Relaxed structures from a DFT study of the gas-phase reaction Mo(CO)5 + SiF(OH)(OSiH3)2 → MoH(OSiF(OSiH3)2)(CO)5; second reactant: a molecular model of a silanol beside a fluoride, surface modeled: silica

They can include metastable forms and fragments. Learned potentials proposed many of the starting structures.

A free molecule (5 C, 1 F, 7 H, 1 Mo, 8 O and 3 Si atoms, singlet), relaxed in ωB97X-D3(BJ):
25
pbc="F F F"
Mo 0.527 0.999 -1.279
C 2.412 1.444 -0.503
O 3.442 1.669 -0.087
C 1.271 0.027 -2.813
O 1.688 -0.479 -3.771
C -0.413 2.69 -0.283
O -0.906 3.537 0.273
C 0.745 2.402 -2.725
O 0.879 3.188 -3.54
C -1.349 0.411 -1.947
O -2.352 0.102 -2.378
H 1.192 -0.626 -1.612
O 0.187 0.217 0.622
Si -1.167 -0.379 1.203
F -2.371 0.658 0.972
O -1.645 -1.74 0.45
Si -0.837 -2.958 -0.294
H -1.675 -4.179 -0.254
H -0.576 -2.594 -1.713
H 0.465 -3.212 0.376
O -1.05 -0.643 2.799
Si 0.123 -0.226 3.874
H 0.408 1.231 3.797
H -0.371 -0.56 5.232
H 1.373 -0.981 3.602

The reactants' complex (5 C, 1 F, 7 H, 1 Mo, 8 O and 3 Si atoms, singlet), relaxed in ωB97X-D3(BJ):
25
pbc="F F F"
Mo -0.874 -1.442 0.287
C -2.565 -2.212 -0.337
O -3.56 -2.665 -0.7
C -0.709 -3.054 1.556
O -0.69 -3.978 2.228
C -1.221 0.072 -1.036
O -1.505 0.882 -1.795
C 0.106 -2.505 -1.173
O 0.59 -3.125 -2.002
C -1.908 -0.403 1.728
O -2.528 0.154 2.509
O 1.147 -0.553 1.074
H 1.479 -0.909 1.903
Si 1.479 1.029 0.724
F 2.803 1.355 1.537
O 0.309 1.987 1.234
Si -0.723 3.196 0.772
H -2.096 2.649 0.722
H -0.635 4.273 1.784
H -0.316 3.703 -0.56
O 1.727 1.163 -0.85
Si 2.298 0.281 -2.128
H 1.164 -0.068 -3.01
H 2.949 -0.949 -1.614
H 3.28 1.119 -2.853
